Relaxed structures from a DFT study of C2 adsorbed on Si-terminated CoSi2(111)

They can include metastable forms and reference structures, such as a clean host or a free molecule. Learned potentials proposed many of the starting structures, and made any amorphous part.

A slab (C2Co36Si72), relaxed in rev-vdW-DF2 with the first 54 atoms held:
110
Lattice="11.3475 0 0 -5.6737 9.8272 0 0 0 25" pbc="T T F"
Si 0 2.184 6
Si 3.783 2.184 6
Si 7.565 2.184 6
Si -1.891 5.46 6
Si 1.891 5.46 6
Si 5.674 5.46 6
Si -3.782 8.735 6
Si 0 8.735 6
Si 3.783 8.735 6
Co 1.891 1.092 6.772
Co 5.674 1.092 6.772
Co 9.456 1.092 6.772
Co 0 4.368 6.772
Co 3.783 4.368 6.772
Co 7.565 4.368 6.772
Co -1.891 7.643 6.772
Co 1.891 7.643 6.772
Co 5.674 7.643 6.772
Si 0 0 7.544
Si 3.783 0 7.544
Si 7.565 0 7.544
Si -1.891 3.276 7.544
Si 1.891 3.276 7.544
Si 5.674 3.276 7.544
Si -3.783 6.552 7.544
Si 0 6.552 7.544
Si 3.783 6.552 7.544
Si 1.891 1.092 9.088
Si 5.674 1.092 9.088
Si 9.456 1.092 9.088
Si 0 4.368 9.088
Si 3.783 4.368 9.088
Si 7.565 4.368 9.088
Si -1.891 7.643 9.088
Si 1.891 7.643 9.088
Si 5.674 7.643 9.088
Co 0 0 9.861
Co 3.783 0 9.861
Co 7.565 0 9.861
Co -1.891 3.276 9.861
Co 1.891 3.276 9.861
Co 5.674 3.276 9.861
Co -3.783 6.552 9.861
Co 0 6.552 9.861
Co 3.783 6.552 9.861
Si 0 2.184 10.633
Si 3.783 2.184 10.633
Si 7.565 2.184 10.633
Si -1.891 5.46 10.633
Si 1.891 5.46 10.633
Si 5.674 5.46 10.633
Si -3.782 8.735 10.633
Si 0 8.735 10.633
Si 3.783 8.735 10.633
Si -1.859 3.247 12.2
Si 1.918 3.253 12.196
Si 5.71 3.255 12.196
Si -3.756 6.535 12.19
Si 0.036 6.534 12.19
Si 3.814 6.538 12.194
Si -5.646 9.814 12.187
Si -1.858 9.821 12.192
Si 1.927 9.812 12.188
Co 3.812 2.176 12.936
Co -1.863 5.445 12.925
Co 1.92 5.439 12.937
Co 5.702 5.44 12.938
Co -3.755 8.728 12.928
Co 0.032 8.726 12.931
Co 3.811 8.726 12.948
Co 0.028 2.159 12.952
Co 7.594 2.16 12.953
Si 1.917 1.08 13.727
Si 5.694 1.08 13.726
Si 0.022 4.348 13.708
Si 7.59 4.348 13.709
Si 3.806 4.357 13.723
Si -1.868 7.632 13.69
Si 1.914 7.633 13.702
Si 5.699 7.634 13.701
Si 9.48 1.082 13.76
Si -1.867 5.45 15.232
Si -3.728 8.714 15.229
Si -0.009 8.713 15.232
Si 3.807 8.73 15.248
Si 0.025 2.133 15.277
Si 7.585 2.132 15.278
Si 3.807 2.171 15.252
Si 1.919 5.465 15.256
Si 5.694 5.465 15.255
Co 1.927 1.071 16.04
Co 5.684 1.07 16.039
Co 0.039 4.342 16.006
Co 7.571 4.341 16.006
Co 3.806 4.366 16.031
Co -1.87 7.615 15.996
Co 1.903 7.662 15.998
Co 5.706 7.663 15.997
Co 9.478 1.097 16.098
Si -1.872 3.365 16.64
Si 1.918 3.265 16.689
Si 5.682 3.266 16.693
Si -3.772 6.532 16.678
Si 0.021 6.534 16.679
Si 3.801 6.566 16.682
Si -1.875 9.796 16.698
Si -5.522 9.781 16.866
Si 1.775 9.776 16.871
C 8.834 0.396 17.985
C 10.112 0.397 17.983

A slab (C2Co36Si72), relaxed in rev-vdW-DF2 with the first 54 atoms held:
110
Lattice="11.3475 0 0 -5.6737 9.8272 0 0 0 25" pbc="T T F"
Si 0 2.184 6
Si 3.783 2.184 6
Si 7.565 2.184 6
Si -1.891 5.46 6
Si 1.891 5.46 6
Si 5.674 5.46 6
Si -3.782 8.735 6
Si 0 8.735 6
Si 3.783 8.735 6
Co 1.891 1.092 6.772
Co 5.674 1.092 6.772
Co 9.456 1.092 6.772
Co 0 4.368 6.772
Co 3.783 4.368 6.772
Co 7.565 4.368 6.772
Co -1.891 7.643 6.772
Co 1.891 7.643 6.772
Co 5.674 7.643 6.772
Si 0 0 7.544
Si 3.783 0 7.544
Si 7.565 0 7.544
Si -1.891 3.276 7.544
Si 1.891 3.276 7.544
Si 5.674 3.276 7.544
Si -3.783 6.552 7.544
Si 0 6.552 7.544
Si 3.783 6.552 7.544
Si 1.891 1.092 9.088
Si 5.674 1.092 9.088
Si 9.456 1.092 9.088
Si 0 4.368 9.088
Si 3.783 4.368 9.088
Si 7.565 4.368 9.088
Si -1.891 7.643 9.088
Si 1.891 7.643 9.088
Si 5.674 7.643 9.088
Co 0 0 9.861
Co 3.783 0 9.861
Co 7.565 0 9.861
Co -1.891 3.276 9.861
Co 1.891 3.276 9.861
Co 5.674 3.276 9.861
Co -3.783 6.552 9.861
Co 0 6.552 9.861
Co 3.783 6.552 9.861
Si 0 2.184 10.633
Si 3.783 2.184 10.633
Si 7.565 2.184 10.633
Si -1.891 5.46 10.633
Si 1.891 5.46 10.633
Si 5.674 5.46 10.633
Si -3.782 8.735 10.633
Si 0 8.735 10.633
Si 3.783 8.735 10.633
Si 3.784 0.004 12.191
Si 1.904 3.274 12.188
Si 5.68 3.268 12.171
Si 9.458 3.255 12.183
Si -3.771 6.548 12.174
Si 0.01 6.535 12.192
Si 3.788 6.548 12.171
Si 1.901 9.821 12.192
Si 5.671 9.823 12.183
Co 0.005 2.177 12.932
Co -1.891 5.441 12.945
Co 5.687 5.461 12.931
Co -3.786 8.73 12.949
Co 0.007 8.73 12.932
Co 3.796 2.195 12.956
Co 7.559 2.174 12.961
Co 1.915 5.455 12.953
Co 3.783 8.722 12.963
Si 1.894 1.097 13.707
Si 5.671 1.088 13.727
Si 9.456 1.087 13.714
Si 7.592 4.336 13.71
Si 0.015 4.362 13.703
Si 3.801 4.375 13.747
Si -1.894 7.634 13.693
Si 1.893 7.636 13.726
Si 5.666 7.678 13.714
Si 5.802 5.535 15.096
Si -0.005 2.176 15.242
Si -1.914 5.424 15.248
Si -0.019 8.724 15.216
Si 3.783 2.215 15.252
Si 7.54 2.191 15.278
Si 1.919 5.447 15.252
Si -3.827 8.732 15.255
Si 3.777 8.711 15.277
Co 1.898 1.101 16.012
Co 9.442 1.084 16.018
Co 0.011 4.37 16.004
Co -1.882 7.649 15.989
Co 5.647 1.023 16.053
Co 3.868 4.418 16.09
Co 7.493 4.386 16.1
Co 5.65 7.573 16.108
Co 1.817 7.657 16.05
Si 7.565 0.002 16.64
Si 0.009 0.009 16.679
Si -1.879 3.286 16.676
Si 1.902 3.286 16.655
Si -0.062 6.528 16.667
Si -3.669 6.614 16.708
Si -1.94 9.787 16.668
Si 5.604 2.909 17.021
C 5.772 4.704 16.983
C 5.063 5.92 16.988
Si 3.435 6.689 17.02
